Relaxed structures: F-43m NiMnSb(110) on Fm-3m RbH(100)

3 cells of NiMnSb(110) on 4 of RbH(100), with [001] along [001]; the film is strained by +1.6% and −4.2% in the plane and +1.4% along its normal. The learned potential PET-MAD placed the film on the substrate, for up to three pairs of terminations. DFT then relaxed up to 6 Å on each side of the interface, with the rest of the substrate held and the rest of the film rigid, and the same atoms of each slab alone.

The interface (28 H, 18 Mn, 18 Ni, 28 Rb and 18 Sb atoms), relaxed in r2SCAN+rVV10:
110
Lattice="4.2148 4.2148 0 -8.4297 8.4297 0 0 0 46.08" pbc="T T F"
Rb -0.001 4.213 7.119
Rb 4.214 4.214 7.119
Rb -4.216 8.428 7.119
Rb -0.001 8.428 7.119
H 2.102 2.103 7.193
H -2.113 6.318 7.193
H 2.102 6.318 7.193
H -2.113 10.533 7.193
H -0.002 0.002 10.085
Rb -2.098 2.116 10.099
Rb 2.117 2.116 10.099
H -4.217 4.217 10.085
H -0.002 4.217 10.085
Rb -6.313 6.331 10.099
Rb -2.098 6.331 10.099
H -4.217 8.431 10.085
Rb 0 0 13.079
H -2.107 2.107 13.079
H 2.107 2.107 13.079
Rb -4.215 4.215 13.079
Rb 0 4.215 13.079
H -6.322 6.322 13.079
H -2.107 6.322 13.079
Rb -4.215 8.43 13.079
H 0 0 16.06
Rb -2.107 2.107 16.06
Rb 2.107 2.107 16.06
H -4.215 4.215 16.06
H 0 4.215 16.06
Rb -6.322 6.322 16.06
Rb -2.107 6.322 16.06
H -4.215 8.43 16.06
Rb 0 0 19.04
H -2.107 2.107 19.04
H 2.107 2.107 19.04
Rb -4.215 4.215 19.04
Rb 0 4.215 19.04
H -6.322 6.322 19.04
H -2.107 6.322 19.04
Rb -4.215 8.43 19.04
Rb 2.058 2.099 21.889
H -0.023 4.186 22.025
H 4.168 4.21 22.008
Rb -2.145 6.299 21.981
Rb 2.05 6.334 22.015
H -0.051 8.422 22.04
Rb -2.12 10.532 22
H -4.254 8.457 22.056
H 2.02 6.251 24.738
H -2.226 10.621 24.708
Rb 3.997 4.096 25.057
Rb -0.307 8.287 25.277
Rb -4.693 8.713 25.493
Rb 0.117 3.908 25.589
H 1.308 1.478 26.53
H -3.118 5.138 27.444
Mn 1.129 1.449 28.281
Sb 3.14 3.504 28.41
Sb 0.287 6.264 28.39
Sb -2.484 9.058 28.358
Ni -1.415 1.784 28.508
Mn -1.785 4.277 28.517
Ni -4.174 4.586 28.501
Mn -4.532 6.977 28.543
Ni -7.001 7.351 28.518
Ni 2.115 2.48 30.511
Sb -0.345 2.804 30.492
Mn 1.783 4.974 30.518
Mn -1.022 7.774 30.498
Sb -5.994 8.45 30.511
Mn -3.819 10.565 30.509
Ni -0.698 5.284 30.566
Sb -3.178 5.607 30.616
Ni -3.505 8.093 30.553
Mn 1.081 1.451 32.61
Ni -1.389 1.783 32.622
Sb 3.134 3.505 32.614
Mn -1.725 4.243 32.634
Sb 0.333 6.32 32.631
Mn -4.555 7.074 32.627
Ni -7.021 7.408 32.626
Sb -2.482 9.131 32.63
Ni -4.218 4.582 32.664
Ni 2.103 2.474 34.725
Sb -0.356 2.826 34.725
Mn 1.752 4.933 34.725
Ni -0.707 5.284 34.725
Sb -3.166 5.636 34.725
Mn -1.058 7.743 34.725
Ni -3.517 8.094 34.725
Sb -5.976 8.445 34.725
Mn -3.868 10.553 34.725
Mn 1.049 1.421 36.829
Ni -1.409 1.772 36.829
Sb 3.156 3.528 36.829
Mn -1.761 4.231 36.829
Ni -4.219 4.582 36.829
Sb 0.347 6.338 36.829
Mn -4.571 7.041 36.829
Ni -7.029 7.392 36.829
Sb -2.463 9.148 36.829
Ni 2.103 2.474 38.933
Sb -0.356 2.826 38.933
Mn 1.752 4.933 38.933
Ni -0.707 5.284 38.933
Sb -3.166 5.636 38.933
Mn -1.058 7.743 38.933
Ni -3.517 8.094 38.933
Sb -5.976 8.445 38.933
Mn -3.868 10.553 38.933

The strained slab of F-43m NiMnSb(110) alone (18 Mn, 18 Ni and 18 Sb atoms), relaxed in r2SCAN+rVV10:
54
Lattice="4.2148 4.2148 0 -8.4297 8.4297 0 0 0 24" pbc="T T F"
Sb 3.013 3.46 6.665
Sb 0.203 6.27 6.665
Sb -2.607 9.08 6.665
Mn 0.967 1.414 6.771
Mn -1.843 4.224 6.771
Mn -4.653 7.034 6.771
Ni -1.516 1.742 6.889
Ni -4.325 4.552 6.889
Ni -7.135 7.362 6.889
Mn 1.687 4.944 8.842
Mn -1.123 7.754 8.842
Mn -3.933 10.564 8.842
Ni 2.022 2.469 8.867
Sb -0.455 2.802 8.863
Ni -0.788 5.279 8.867
Sb -3.265 5.612 8.863
Ni -3.598 8.088 8.867
Sb -6.075 8.422 8.863
Mn 0.987 1.432 10.948
Mn -1.823 4.242 10.948
Mn -4.633 7.052 10.947
Ni -1.486 1.77 10.964
Sb 3.05 3.496 10.951
Ni -4.296 4.58 10.964
Sb 0.24 6.306 10.951
Ni -7.106 7.39 10.964
Sb -2.57 9.116 10.951
Ni 2.014 2.459 13.052
Sb -0.444 2.81 13.052
Mn 1.663 4.917 13.052
Ni -0.796 5.269 13.052
Sb -3.254 5.62 13.052
Mn -1.147 7.727 13.052
Ni -3.606 8.078 13.052
Sb -6.064 8.43 13.052
Mn -3.957 10.537 13.052
Mn 0.961 1.405 15.156
Ni -1.498 1.756 15.156
Sb 3.068 3.512 15.156
Mn -1.849 4.215 15.156
Ni -4.308 4.566 15.156
Sb 0.258 6.322 15.156
Mn -4.659 7.025 15.156
Ni -7.118 7.376 15.156
Sb -2.552 9.132 15.156
Ni 2.014 2.459 17.259
Sb -0.444 2.81 17.259
Mn 1.663 4.917 17.259
Ni -0.796 5.269 17.259
Sb -3.254 5.62 17.259
Mn -1.147 7.727 17.259
Ni -3.606 8.078 17.259
Sb -6.064 8.43 17.259
Mn -3.957 10.537 17.259
